Relaxed crystal structures

V2MoN3 (P-6m2), relaxed in r2SCAN:
{"group": "P-6m2", "cell": {"a": 2.786, "c": 8.072}, "sites": [["Mo", "1a", 0, 0, 0], ["V", "2g", 0, 0, 0.3384], ["N", "2h", "1/3", "2/3", 0.1743], ["N", "1d", "1/3", "2/3", 0.5]]}

V2Au3N (P-3m1), relaxed in r2SCAN:
{"group": "P-3m1", "cell": {"a": 2.965, "c": 11.148}, "sites": [["N", "1a", 0, 0, 0], ["V", "2d", "1/3", "2/3", 0.0922], ["Au", "2d", "1/3", "2/3", 0.7136], ["Au", "1b", 0, 0, 0.5]]}

V2Au3N (P-3m1), relaxed in PBEsol:
{"group": "P-3m1", "cell": {"a": 2.925, "c": 11.056}, "sites": [["N", "1a", 0, 0, 0], ["V", "2d", "1/3", "2/3", 0.0913], ["Au", "2d", "1/3", "2/3", 0.7132], ["Au", "1b", 0, 0, 0.5]]}

V4Au5N3 (P-6m2), relaxed in r2SCAN:
{"group": "P-6m2", "cell": {"a": 2.802, "c": 22.559}, "sites": [["N", "1a", 0, 0, 0], ["V", "2h", "1/3", "2/3", 0.0581], ["N", "2g", 0, 0, 0.1163], ["V", "2h", "1/3", "2/3", 0.1726], ["Au", "2i", "2/3", "1/3", 0.2731], ["Au", "2g", 0, 0, 0.3857], ["Au", "1d", "1/3", "2/3", 0.5]]}

V4Au5N3 (P-6m2), relaxed in r2SCAN:
{"group": "P-6m2", "cell": {"a": 2.834, "c": 22.09}, "sites": [["N", "1a", 0, 0, 0], ["V", "2h", "1/3", "2/3", 0.059], ["N", "2g", 0, 0, 0.1156], ["V", "2i", "2/3", "1/3", 0.17], ["Au", "2h", "1/3", "2/3", 0.2719], ["Au", "2g", 0, 0, 0.3856], ["Au", "1f", "2/3", "1/3", 0.5]]}

V2Au3N (P-3m1), relaxed in r2SCAN:
{"group": "P-3m1", "cell": {"a": 2.913, "c": 22.895}, "sites": [["V", "2d", "1/3", "2/3", 0.0483], ["N", "2c", 0, 0, 0.0954], ["V", "2d", "1/3", "2/3", 0.8579], ["Au", "2d", "1/3", "2/3", 0.238], ["Au", "2c", 0, 0, 0.3432], ["Au", "2d", "1/3", "2/3", 0.552]]}

V2Au3N (P-3m1), relaxed in PBEsol:
{"group": "P-3m1", "cell": {"a": 2.886, "c": 22.69}, "sites": [["V", "2d", "1/3", "2/3", 0.0489], ["N", "2c", 0, 0, 0.0957], ["V", "2d", "1/3", "2/3", 0.8582], ["Au", "2d", "1/3", "2/3", 0.2385], ["Au", "2c", 0, 0, 0.3435], ["Au", "2d", "1/3", "2/3", 0.552]]}

V4PtAu5N2 (P-6m2), relaxed in r2SCAN:
{"group": "P-6m2", "cell": {"a": 2.92, "c": 22.476}, "sites": [["Pt", "1e", "2/3", "1/3", 0], ["V", "2h", "1/3", "2/3", 0.0947], ["N", "2g", 0, 0, 0.1423], ["V", "2i", "2/3", "1/3", 0.1881], ["Au", "2h", "1/3", "2/3", 0.2857], ["Au", "2g", 0, 0, 0.3929], ["Au", "1f", "2/3", "1/3", 0.5]]}

TiV2B2N (Pmmn), relaxed in r2SCAN:
{"group": "Pmmn", "origin": 2, "cell": {"a": 3.008, "b": 2.962, "c": 12.348}, "sites": [["V", "2b", 0.25, 0.75, 0.0664], ["V", "2a", 0.25, 0.25, 0.2557], ["Ti", "2a", 0.25, 0.25, 0.5938], ["B", "2b", 0.25, 0.75, 0.8784], ["B", "2a", 0.25, 0.25, 0.7943], ["N", "2a", 0.25, 0.25, 0.4192]]}

V2PdAu2N (P-3m1), relaxed in r2SCAN:
{"group": "P-3m1", "cell": {"a": 2.876, "c": 22.748}, "sites": [["V", "2d", "1/3", "2/3", 0.0489], ["N", "2c", 0, 0, 0.0968], ["V", "2d", "1/3", "2/3", 0.8553], ["Pd", "2d", "1/3", "2/3", 0.2365], ["Au", "2c", 0, 0, 0.3397], ["Au", "2d", "1/3", "2/3", 0.5534]]}

V2PdAg2N (P-3m1), relaxed in r2SCAN:
{"group": "P-3m1", "cell": {"a": 2.874, "c": 22.6}, "sites": [["V", "2d", "1/3", "2/3", 0.0492], ["N", "2c", 0, 0, 0.0974], ["V", "2d", "1/3", "2/3", 0.8544], ["Pd", "2d", "1/3", "2/3", 0.2381], ["Ag", "2c", 0, 0, 0.3414], ["Ag", "2d", "1/3", "2/3", 0.553]]}

V6Pd2Au7N3 (P-3m1), relaxed in r2SCAN:
{"group": "P-3m1", "cell": {"a": 2.875, "c": 34.439}, "sites": [["N", "1a", 0, 0, 0], ["V", "2d", "1/3", "2/3", 0.0321], ["V", "2d", "1/3", "2/3", 0.904], ["N", "2c", 0, 0, 0.1278], ["V", "2d", "1/3", "2/3", 0.1594], ["Pd", "2d", "1/3", "2/3", 0.7799], ["Au", "2c", 0, 0, 0.2882], ["Au", "2d", "1/3", "2/3", 0.3589], ["Au", "2d", "1/3", "2/3", 0.5705], ["Au", "1b", 0, 0, 0.5]]}

NbVN (P4/nmm), relaxed in PBEsol:
{"group": "P4/nmm", "origin": 2, "cell": {"a": 3.056, "c": 7.335}, "sites": [["V", "2c", 0.25, 0.25, 0.0841], ["N", "2c", 0.25, 0.25, 0.3604], ["Nb", "2c", 0.25, 0.25, 0.6687]]}
